Relaxed structures: P41212 MgAs4(101) on I-42d AgAlS2(110)

2 cells of MgAs4(101) on 4 of AgAlS2(110), with [010] along [001]; the film is strained by −3.6% and −4.8% in the plane and +3.5% along its normal. The learned potential PET-MAD placed the film on the substrate, for up to three pairs of terminations. DFT then relaxed up to 6 Å on each side of the interface, with the rest of the substrate held and the rest of the film rigid, and the same atoms of each slab alone.

The strained slab of P41212 MgAs4(101) alone (160 As and 40 Mg atoms), relaxed in r2SCAN+rVV10:
200
Lattice="-8.083 6.348 0 -9.9708 -12.696 0 0 0 40.32" pbc="T T F"
As -2.928 -1.132 6.887
As -6.971 2.024 6.88
As -3.699 1.107 7.532
As -7.754 4.256 7.535
Mg -4.706 -2.753 7.763
Mg -8.765 0.428 7.761
As -10.562 -10.182 8.02
As -14.557 -7.22 8.008
As -4.594 -5.297 7.968
As -8.609 -2.111 7.975
As -6.976 -5.384 8.609
Mg -14.648 -4.611 8.608
As -10.991 -2.249 8.581
Mg -10.592 -7.48 8.66
As -1.719 -1.967 8.889
As -5.747 1.215 8.883
As -6.771 -7.673 9.437
As -2.234 1.492 9.447
As -10.815 -4.541 9.452
As -6.304 4.627 9.459
As -5.711 -1.168 9.562
As -9.778 1.995 9.569
As -8.891 -10.687 9.678
As -12.93 -7.573 9.75
As -7.876 -1.952 10.282
As -11.935 1.169 10.274
As -12.982 -4.107 10.421
As -8.889 -7.264 10.505
As -7.128 -4.191 10.787
As -11.161 -1.067 10.766
As -13.262 -9.611 10.934
As -17.284 -6.387 10.878
Mg -1.786 -0.583 11.256
Mg -5.855 2.575 11.267
As -9.413 -9.289 11.605
As -13.49 -6.104 11.608
As -4.351 -1.389 11.564
As -8.414 1.773 11.569
Mg -13.5 -1.895 11.739
Mg -9.452 -5.067 11.771
Mg -5.098 -3.811 12.54
Mg -9.142 -0.641 12.541
As -11.458 -6.523 12.812
As -15.475 -3.359 12.823
As -5.232 0.37 13.002
As -9.273 3.544 13.002
Mg -11.745 -9.085 13.168
Mg -15.787 -5.911 13.168
As -5.652 -6.238 13.447
As -9.694 -3.064 13.447
As -1.809 0.986 13.442
As -5.85 4.16 13.442
As -7.972 -6.325 14.068
As -12.014 -3.151 14.068
As -3.056 -3.52 14.342
As -7.098 -0.346 14.342
As -6.501 -2.61 14.826
As -3.582 0.144 14.808
As -10.543 0.564 14.826
As -7.623 3.318 14.808
As -9.925 -12.101 14.931
As -13.967 -8.927 14.931
As -7.939 -8.606 14.907
As -11.981 -5.432 14.907
As -10.287 -8.579 15.388
As -14.328 -5.405 15.388
As -8.728 -3.119 15.66
As -12.77 0.055 15.66
As -8.253 -5.39 16.279
As -12.295 -2.216 16.279
As -4.406 1.85 16.3
As -8.447 5.024 16.3
Mg -2.902 -1.978 16.565
Mg -6.943 1.196 16.565
As -10.531 -10.554 16.738
As -14.573 -7.38 16.738
As -5.388 -2.763 16.976
As -9.429 0.411 16.976
Mg -10.474 -6.529 17.124
Mg -14.515 -3.355 17.124
Mg -6.115 -5.13 17.889
Mg -10.156 -1.956 17.889
As -12.592 -7.792 18.046
As -16.634 -4.618 18.046
As -6.27 -0.951 18.29
As -10.311 2.223 18.29
Mg -12.783 -10.406 18.457
Mg -16.824 -7.232 18.457
As -6.69 -7.559 18.735
As -10.731 -4.385 18.735
As -2.846 -0.336 18.731
As -6.888 2.838 18.731
As -9.01 -7.646 19.357
As -13.051 -4.472 19.357
As -4.094 -4.841 19.631
As -8.135 -1.667 19.631
As -7.539 -3.931 20.115
As -4.62 -1.177 20.097
As -11.58 -0.757 20.115
As -8.661 1.997 20.097
As -8.977 -9.928 20.196
As -13.019 -6.754 20.196
As -0.992 -0.726 20.22
As -5.034 2.448 20.22
As -11.324 -9.9 20.677
As -15.366 -6.726 20.677
As -9.766 -4.44 20.949
As -13.807 -1.266 20.949
As -9.291 -6.712 21.567
As -13.333 -3.538 21.567
As -5.444 0.529 21.589
As -9.485 3.703 21.589
Mg -3.939 -3.299 21.854
Mg -7.981 -0.125 21.854
As -1.598 0.821 22.027
As -5.64 3.995 22.027
As -6.425 -4.084 22.265
As -10.467 -0.91 22.265
Mg -11.512 -7.851 22.413
Mg -15.553 -4.677 22.413
Mg -7.152 -6.451 23.178
Mg -11.194 -3.277 23.178
As -13.63 -9.113 23.334
As -17.672 -5.939 23.334
As -7.307 -2.273 23.579
As -11.349 0.901 23.579
Mg -3.85 0.969 23.746
Mg -7.891 4.143 23.746
As -7.727 -8.88 24.024
As -11.769 -5.706 24.024
As -3.884 -1.657 24.02
As -7.926 1.517 24.02
As -10.047 -8.967 24.646
As -14.089 -5.793 24.646
As -5.131 -6.162 24.92
As -9.173 -2.988 24.92
As -8.576 -5.252 25.404
As -5.657 -2.498 25.386
As -12.618 -2.078 25.404
As -9.699 0.675 25.386
As -10.015 -11.249 25.485
As -14.056 -8.075 25.485
As -2.03 -2.047 25.509
As -6.071 1.127 25.509
As -2.391 1.475 25.966
As -6.433 4.649 25.966
As -10.803 -5.761 26.238
As -14.845 -2.587 26.238
As -10.329 -8.033 26.856
As -14.37 -4.859 26.856
As -6.481 -0.792 26.877
As -10.523 2.382 26.877
Mg -4.977 -4.62 27.142
Mg -9.018 -1.446 27.142
As -2.636 -0.501 27.316
As -6.677 2.673 27.316
As -7.463 -5.405 27.554
As -11.505 -2.231 27.554
Mg -12.568 -9.137 27.741
Mg -16.609 -5.963 27.741
Mg -8.325 -7.765 28.501
Mg -12.367 -4.591 28.501
As -8.343 -3.563 28.748
As -0.714 -0.9 28.734
As -12.385 -0.389 28.748
As -4.755 2.274 28.734
Mg -4.94 -0.408 29.024
Mg -8.981 2.766 29.024
As -8.673 -10.211 29.429
As -12.714 -7.037 29.429
As -4.869 -3.022 29.369
As -8.911 0.152 29.369
As -6.124 -7.738 29.9
As -10.166 -4.564 29.9
As -11.026 -10.05 29.972
As -15.068 -6.876 29.972
As -6.773 -3.794 30.589
As -10.815 -0.62 30.589
As -1.262 0.387 30.741
As -5.304 3.561 30.741
As -9.271 -6.583 30.802
As -3.019 -3.586 30.815
As -13.312 -3.409 30.802
As -7.06 -0.412 30.815
As -3.586 -0.152 31.387
As -7.627 3.022 31.387
As -11.53 -6.938 31.614
As -15.571 -3.764 31.614
Mg -6.004 -5.999 31.697
Mg -10.046 -2.825 31.697
As -11.041 -9.25 32.267
As -15.083 -6.076 32.267
As -7.5 -2.268 32.307
As -11.541 0.906 32.307
Mg -13.518 -9.815 32.521
Mg -17.56 -6.641 32.521
As -3.018 -2.104 32.752
As -7.059 1.07 32.752
As -4.704 0.812 33.422
As -8.745 3.986 33.422

The interface (36 Ag, 36 Al, 160 As, 40 Mg and 72 S atoms), relaxed in r2SCAN+rVV10:
344
Lattice="-8.083 6.348 0 -9.9708 -12.696 0 0 0 60.48" pbc="T T F"
S -11.866 -8.868 7.12
S -13.415 -2.52 7.12
S -6.881 -2.52 7.12
S -8.43 3.828 7.12
S -15.598 -5.472 7.784
S -9.064 -5.472 7.784
S -10.612 0.876 7.784
S -4.078 0.876 7.784
Ag -11.269 -6.707 8.101
Ag -12.818 -0.359 8.101
Ag -6.284 -0.359 8.101
Ag -7.832 5.989 8.101
Al -13.537 -9.697 8.163
Al -15.086 -3.349 8.163
Al -8.552 -3.349 8.163
Al -10.101 2.999 8.163
Ag -10.991 -9.421 9.419
Ag -12.54 -3.073 9.419
Ag -6.005 -3.073 9.419
Ag -7.554 3.275 9.419
S -14.984 -8.654 9.502
S -8.45 -8.654 9.502
S -9.999 -2.306 9.502
S -3.465 -2.306 9.502
Al -14.776 -6.403 9.641
Al -8.242 -6.403 9.641
Al -9.791 -0.055 9.641
Al -3.257 -0.055 9.641
S -12.665 -5.624 9.891
S -6.131 -5.624 9.891
S -7.68 0.724 9.891
S -1.146 0.724 9.891
S -15.895 -5.724 11.499
S -9.361 -5.724 11.499
S -10.91 0.624 11.499
S -4.375 0.624 11.499
Al -18.049 -6.347 11.684
Al -11.515 -6.347 11.684
Ag -15.549 -3.208 11.694
Ag -9.015 -3.208 11.694
Al -13.063 0.001 11.684
Al -6.529 0.001 11.684
Ag -10.563 3.14 11.694
Ag -4.029 3.14 11.694
S -11.631 -8.601 11.818
S -13.18 -2.253 11.818
S -6.646 -2.253 11.818
S -8.195 4.095 11.818
S -10.871 -11.762 13.515
S -12.42 -5.415 13.515
S -5.886 -5.415 13.515
S -7.435 0.933 13.515
Al -10.745 -9.522 13.693
Ag -14.787 -6.348 13.693
Ag -8.252 -6.348 13.693
Al -12.294 -3.174 13.693
Al -5.76 -3.174 13.693
Ag -9.801 0 13.693
Ag -3.267 0 13.693
Al -7.309 3.174 13.693
S -8.598 -8.868 13.871
S -10.147 -2.52 13.871
S -3.613 -2.52 13.871
S -5.162 3.828 13.871
S -11.865 -8.868 15.533
S -13.414 -2.52 15.533
S -6.88 -2.52 15.533
S -8.429 3.828 15.533
Al -7.478 -9.522 15.711
Ag -11.52 -6.348 15.711
Ag -4.985 -6.348 15.711
Al -9.027 -3.174 15.711
Al -2.493 -3.174 15.711
Ag -6.534 0 15.711
Ag 0 0 15.711
Al -4.042 3.174 15.711
S -15.687 -5.415 15.889
S -9.153 -5.415 15.889
S -10.702 0.933 15.889
S -4.168 0.933 15.889
S -14.913 -8.589 17.551
S -8.379 -8.588 17.551
S -9.927 -2.241 17.551
S -3.393 -2.241 17.551
Ag -10.745 -9.522 17.729
Al -14.787 -6.348 17.729
Al -8.252 -6.348 17.729
Ag -12.294 -3.174 17.729
Ag -5.76 -3.174 17.729
Al -9.801 0 17.729
Al -3.267 0 17.729
Ag -7.309 3.174 17.729
S -12.64 -5.694 17.907
S -6.106 -5.694 17.907
S -7.655 0.654 17.907
S -1.12 0.654 17.907
S -15.885 -5.739 19.619
S -9.356 -5.747 19.628
S -10.927 0.634 19.57
S -4.359 0.669 19.588
Al -11.525 -6.368 19.739
Ag -15.545 -3.224 19.708
Ag -9.051 -3.214 19.736
Al -13.076 -0.016 19.734
Al -6.507 0.012 19.721
Ag -10.516 3.143 19.719
Ag -14.041 -9.485 19.793
Al -0.008 -0.006 19.755
S -11.639 -8.607 19.933
S -6.692 -2.225 19.897
S -13.187 -2.256 19.955
S -8.16 4.098 19.962
S -6.022 -5.355 21.467
S -10.916 -11.745 21.566
S -12.508 -5.444 21.551
S -7.384 0.93 21.554
Al -5.682 -3.134 21.693
Al -10.676 -9.514 21.774
Al -12.289 -3.21 21.802
S -3.586 -2.398 21.84
Ag -9.742 0.129 21.79
S -8.534 -8.777 21.921
Al -7.315 3.163 21.853
S -10.157 -2.479 21.954
Ag -3.467 0.172 21.971
S -5.142 3.904 22.037
Ag -14.987 -6.16 22.052
Ag -8.411 -6.171 22.094
Al -8.834 -3.658 23.268
Al -15.334 -3.631 23.289
Ag -11.104 -6.408 23.381
Ag -13.124 -0.312 23.369
Al -3.677 2.867 23.352
Ag -17.756 -6.561 23.462
S -6.908 -2.544 23.523
S -11.689 -8.871 23.674
Al -2.581 -3.215 23.723
S -13.353 -2.723 23.732
Ag -6.298 0.094 23.676
S -8.444 3.735 23.695
S -11.011 0.917 23.766
S -15.748 -5.451 24.335
S -3.945 0.957 24.296
S -9.11 -5.439 24.425
As -7.607 1.03 25.642
As -3.561 -2.174 25.668
Mg -6.079 -2.945 25.864
Mg -10.067 0.241 25.881
Mg -3.027 0.226 26.689
Mg -7.066 3.213 26.907
As -6.966 -0.755 27.08
As -11.066 2.358 27.139
As -12.322 -9.972 27.331
As -16.547 -6.905 27.258
As -10.323 -1.861 27.448
As -6.423 -5.01 27.478
As -14.154 -6.799 27.803
As -9.944 -9.969 27.882
As -5.031 -0.221 28.395
As -9.185 2.991 28.461
As -14.197 -4.503 28.644
As -4.726 -3.95 28.845
As -12.281 -1.257 28.826
As -8.684 -0.724 28.81
As -8.324 -4.354 28.942
As -1.623 -1.072 28.872
As -5.563 2.046 28.899
As -9.901 -7.906 29.194
As -7.63 -7.689 29.238
As -12.044 -4.72 29.417
As -7.405 5.707 29.529
As -13.272 -10.028 29.563
As -9.698 -11.013 30.096
As -13.851 -7.727 30.073
As -11.842 0.668 30.225
As -7.79 -2.422 30.27
Mg -5.247 -1.756 30.566
Mg -9.304 1.405 30.567
As -11.624 -2.702 30.704
As -7.528 -5.786 30.778
As -2.736 -0.916 31.012
As -6.76 2.236 30.985
Mg -11.615 -6.758 31.136
Mg -15.668 -3.534 31.144
Mg -1.943 1.446 31.837
Mg -5.996 4.609 31.837
As -9.534 -5.425 32.05
As -13.576 -2.225 32.043
As -5.867 0.42 32.286
As -9.909 3.594 32.286
Mg -5.283 -5.995 32.452
Mg -9.325 -2.821 32.452
As -11.376 -8.842 32.731
As -15.418 -5.668 32.731
As -5.249 -3.369 32.727
As -9.29 -0.195 32.727
As -9.056 -8.755 33.352
As -13.098 -5.581 33.352
As -4.001 1.136 33.626
As -8.043 4.31 33.626
As -3.475 -2.528 34.092
As -0.556 0.226 34.11
As -7.517 0.646 34.092
As -4.598 3.4 34.11
As -9.089 -6.474 34.191
As -13.13 -3.3 34.191
As -7.103 -2.979 34.215
As -11.145 0.195 34.215
As -6.742 -6.501 34.672
As -10.783 -3.327 34.672
As -12.342 -8.787 34.944
As -16.383 -5.613 34.944
As -8.775 -9.69 35.563
As -12.816 -6.516 35.563
As -6.693 -1.06 35.584
As -10.735 2.114 35.584
Mg -4.156 -0.406 35.849
Mg -8.197 2.768 35.849
As -6.497 -4.526 36.023
As -10.539 -1.352 36.023
As -1.67 0.379 36.26
As -5.711 3.553 36.26
Mg -10.596 -5.376 36.408
Mg -14.637 -2.202 36.408
Mg -10.914 -9.95 37.173
Mg -14.955 -6.776 37.173
As -8.477 -4.114 37.33
As -12.519 -0.94 37.33
As -4.829 1.742 37.575
As -8.871 4.916 37.575
Mg -4.245 -4.674 37.741
Mg -8.287 -1.5 37.741
As -10.339 -7.521 38.02
As -14.38 -4.347 38.02
As -4.211 -2.048 38.015
As -8.252 1.126 38.015
As -8.019 -7.434 38.641
As -12.06 -4.26 38.641
As -12.934 -10.239 38.915
As -16.976 -7.065 38.915
As -9.489 -11.149 39.399
As -13.531 -7.975 39.399
As -2.438 -1.207 39.381
As -6.479 1.967 39.381
As -8.051 -5.152 39.48
As -12.093 -1.978 39.48
As -6.065 -1.658 39.504
As -10.107 1.516 39.504
As -5.704 -5.18 39.961
As -9.746 -2.006 39.961
As -11.304 -7.466 40.233
As -15.346 -4.292 40.233
As -7.737 -8.368 40.852
As -11.779 -5.194 40.852
As -5.656 0.261 40.873
As -9.697 3.435 40.873
Mg -3.118 0.915 41.138
Mg -7.16 4.089 41.138
As -5.46 -3.205 41.311
As -9.501 -0.031 41.311
As -10.603 -10.996 41.549
As -14.644 -7.822 41.549
Mg -9.558 -4.055 41.697
Mg -13.6 -0.881 41.697
Mg -9.876 -8.629 42.462
Mg -13.917 -5.455 42.462
As -7.44 -2.792 42.618
As -11.481 0.382 42.618
As -13.762 -9.633 42.863
As -17.804 -6.459 42.863
Mg -3.208 -3.353 43.03
Mg -7.249 -0.179 43.03
As -9.301 -6.2 43.308
As -13.342 -3.026 43.308
As -3.173 -0.727 43.304
As -7.215 2.447 43.304
As -6.981 -6.112 43.93
As -11.022 -2.938 43.93
As -11.897 -8.918 44.204
As -15.938 -5.744 44.204
As -8.452 -9.828 44.688
As -12.493 -6.654 44.688
As -1.4 0.115 44.67
As -5.442 3.289 44.67
As -7.013 -3.831 44.769
As -11.055 -0.657 44.769
As -5.028 -0.337 44.793
As -9.069 2.837 44.793
As -4.666 -3.858 45.25
As -8.708 -0.684 45.25
As -10.266 -6.144 45.522
As -14.308 -2.97 45.522
As -6.7 -7.047 46.14
As -10.741 -3.873 46.14
As -4.618 1.582 46.162
As -8.659 4.756 46.162
Mg -12.051 -10.46 46.427
Mg -16.093 -7.286 46.427
As -4.422 -1.883 46.6
As -8.463 1.291 46.6
As -9.565 -9.675 46.838
As -13.607 -6.501 46.838
Mg -8.518 -2.785 47.015
Mg -12.56 0.389 47.015
Mg -8.775 -7.321 47.753
Mg -12.816 -4.147 47.753
As -6.419 -1.417 47.832
As -10.46 1.757 47.832
As -12.696 -8.303 48.142
As -16.738 -5.129 48.142
Mg -2.125 -1.946 48.306
Mg -6.167 1.228 48.306
As -2.08 0.668 48.647
As -6.121 3.842 48.647
As -8.249 -4.919 48.676
As -12.29 -1.745 48.676
As -5.908 -4.866 49.236
As -9.95 -1.692 49.236
As -10.862 -7.5 49.446
As -14.904 -4.326 49.446
As -5.934 -2.545 49.892
As -9.975 0.629 49.892
As -10.265 -11.117 49.977
As -7.502 -8.517 49.972
As -14.307 -7.943 49.977
As -11.544 -5.343 49.972
As -3.968 1.119 50.063
As -8.01 4.293 50.063
As -3.629 -2.461 50.414
As -7.67 0.713 50.414
As -9.342 -4.844 50.869
As -13.383 -1.67 50.869
As -13.338 -9.67 51.425
As -17.38 -6.496 51.425
As -5.73 -5.709 51.5
As -9.771 -2.535 51.5
Mg -7.369 -1.435 51.868
As -3.679 -0.554 51.877
Mg -11.411 1.739 51.868
As -7.721 2.62 51.877
Mg -1.331 -1.226 52.737
Mg -5.373 1.948 52.737
As -5.469 -0.526 53.454
As -9.511 2.648 53.454

The strained slab of P41212 MgAs4(101) alone (160 As and 40 Mg atoms), relaxed in r2SCAN+rVV10:
200
Lattice="-8.083 6.348 0 -9.9708 -12.696 0 0 0 43.2" pbc="T T F"
As -3.371 -2.119 7.498
As -7.413 1.055 7.498
Mg -5.766 -2.753 8.244
Mg -9.807 0.421 8.244
As -6.988 -0.645 9.127
Mg -2.987 -0.032 9.062
As -11.03 2.529 9.127
Mg -7.029 3.142 9.062
As -12.387 -10.124 9.453
As -16.43 -6.95 9.453
As -6.338 -4.953 9.588
As -10.379 -1.779 9.588
As -10.014 -10.017 10.043
As -14.056 -6.844 10.043
As -5.113 -0.228 10.587
As -9.155 2.946 10.587
As -4.643 -3.905 10.947
As -8.685 -0.731 10.947
As -8.27 -4.379 11.021
As -12.312 -1.205 11.021
As -10.066 -7.824 11.115
As -14.107 -4.65 11.114
As -1.541 -1.13 11.085
As -5.583 2.044 11.086
As -7.807 -7.825 11.509
As -11.849 -4.651 11.509
As -3.302 2.571 11.708
As -7.343 5.745 11.708
As -9.725 -10.989 12.279
As -13.766 -7.815 12.279
As -7.788 -2.455 12.38
As -11.83 0.718 12.38
Mg -5.25 -1.786 12.718
Mg -9.292 1.388 12.718
As -7.544 -5.827 12.88
As -11.586 -2.653 12.88
As -2.724 -0.935 13.171
As -6.765 2.239 13.171
Mg -11.601 -6.737 13.312
Mg -15.643 -3.563 13.312
Mg -1.926 1.425 14.005
Mg -5.967 4.599 14.005
As -9.517 -5.412 14.207
As -13.559 -2.238 14.207
As -5.852 0.412 14.444
As -9.894 3.586 14.444
Mg -5.268 -6.003 14.611
Mg -9.31 -2.829 14.611
As -11.361 -8.85 14.889
As -15.403 -5.676 14.889
As -5.234 -3.378 14.885
As -9.275 -0.204 14.885
As -9.041 -8.763 15.511
As -13.083 -5.589 15.511
As -3.987 1.128 15.785
As -8.028 4.302 15.785
As -9.074 -6.482 16.349
As -13.115 -3.308 16.349
As -3.461 -2.536 16.25
As -0.542 0.218 16.268
As -7.502 0.638 16.25
As -4.583 3.392 16.268
As -7.088 -2.987 16.373
As -11.13 0.187 16.373
As -6.727 -6.509 16.831
As -10.768 -3.335 16.831
As -12.327 -8.795 17.102
As -16.368 -5.621 17.102
As -8.76 -9.698 17.721
As -12.802 -6.524 17.721
As -6.678 -1.068 17.742
As -10.72 2.106 17.742
Mg -4.141 -0.415 18.007
Mg -8.182 2.759 18.007
As -6.482 -4.534 18.181
As -10.524 -1.36 18.181
As -1.655 0.371 18.419
As -5.696 3.544 18.419
Mg -10.581 -5.385 18.567
Mg -14.623 -2.211 18.567
Mg -10.899 -9.958 19.332
Mg -14.94 -6.784 19.332
As -8.463 -4.122 19.488
As -12.504 -0.948 19.488
As -4.814 1.733 19.733
As -8.856 4.907 19.733
Mg -4.231 -4.682 19.899
Mg -8.272 -1.508 19.899
As -10.324 -7.529 20.178
As -14.365 -4.355 20.178
As -4.196 -2.056 20.174
As -8.238 1.118 20.174
As -8.004 -7.442 20.799
As -12.045 -4.268 20.799
As -12.92 -10.247 21.073
As -16.961 -7.073 21.073
As -2.423 -1.215 21.539
As -6.465 1.959 21.539
As -9.475 -11.157 21.557
As -13.516 -7.983 21.557
As -8.036 -5.16 21.638
As -12.078 -1.986 21.638
As -6.051 -1.666 21.662
As -10.092 1.508 21.662
As -5.689 -5.188 22.119
As -9.731 -2.014 22.119
As -11.289 -7.474 22.391
As -15.331 -4.3 22.391
As -7.722 -8.376 23.01
As -11.764 -5.202 23.01
As -5.641 0.253 23.031
As -9.682 3.427 23.031
Mg -3.103 0.907 23.296
Mg -7.145 4.081 23.296
As -5.445 -3.213 23.47
As -9.486 -0.039 23.47
As -10.588 -11.004 23.708
As -14.63 -7.83 23.708
Mg -9.543 -4.063 23.856
Mg -13.585 -0.889 23.856
Mg -9.861 -8.637 24.62
Mg -13.903 -5.463 24.62
As -7.425 -2.801 24.777
As -11.466 0.373 24.777
As -13.748 -9.641 25.022
As -17.789 -6.467 25.022
Mg -3.193 -3.361 25.188
Mg -7.234 -0.187 25.188
As -9.286 -6.208 25.467
As -13.328 -3.034 25.467
As -3.159 -0.735 25.463
As -7.2 2.439 25.463
As -6.966 -6.121 26.088
As -11.008 -2.947 26.088
As -11.882 -8.926 26.362
As -15.924 -5.752 26.362
As -8.437 -9.836 26.846
As -12.479 -6.662 26.846
As -1.385 0.106 26.828
As -5.427 3.28 26.828
As -6.999 -3.839 26.927
As -11.04 -0.665 26.927
As -5.013 -0.345 26.951
As -9.054 2.829 26.951
As -4.652 -3.867 27.408
As -8.693 -0.693 27.408
As -10.252 -6.153 27.68
As -14.293 -2.979 27.68
As -6.685 -7.055 28.299
As -10.726 -3.881 28.299
As -4.603 1.574 28.32
As -8.645 4.748 28.32
Mg -12.037 -10.468 28.585
Mg -16.078 -7.294 28.585
As -4.407 -1.892 28.759
As -8.448 1.282 28.759
As -9.55 -9.683 28.996
As -13.592 -6.509 28.996
Mg -8.504 -2.793 29.174
Mg -12.545 0.381 29.174
Mg -8.76 -7.33 29.911
Mg -12.802 -4.156 29.911
As -6.404 -1.425 29.99
As -10.445 1.749 29.99
As -12.681 -8.312 30.3
As -16.723 -5.138 30.3
Mg -2.111 -1.954 30.464
Mg -6.152 1.22 30.464
As -8.234 -4.927 30.834
As -12.276 -1.753 30.834
As -2.065 0.659 30.806
As -6.107 3.833 30.806
As -5.894 -4.874 31.395
As -9.935 -1.7 31.395
As -10.847 -7.508 31.605
As -14.889 -4.334 31.605
As -10.25 -11.126 32.135
As -7.487 -8.526 32.13
As -14.292 -7.952 32.135
As -11.529 -5.352 32.13
As -5.919 -2.554 32.051
As -9.96 0.62 32.051
As -3.954 1.11 32.222
As -7.995 4.284 32.222
As -3.614 -2.47 32.572
As -7.656 0.704 32.572
As -9.327 -4.852 33.028
As -13.369 -1.678 33.028
As -13.323 -9.678 33.584
As -17.365 -6.504 33.584
As -5.715 -5.717 33.658
As -9.757 -2.543 33.658
Mg -7.354 -1.443 34.027
As -3.664 -0.562 34.036
Mg -11.396 1.731 34.027
As -7.706 2.612 34.036
Mg -1.317 -1.234 34.896
Mg -5.358 1.94 34.896
As -5.455 -0.535 35.612
As -9.496 2.639 35.612
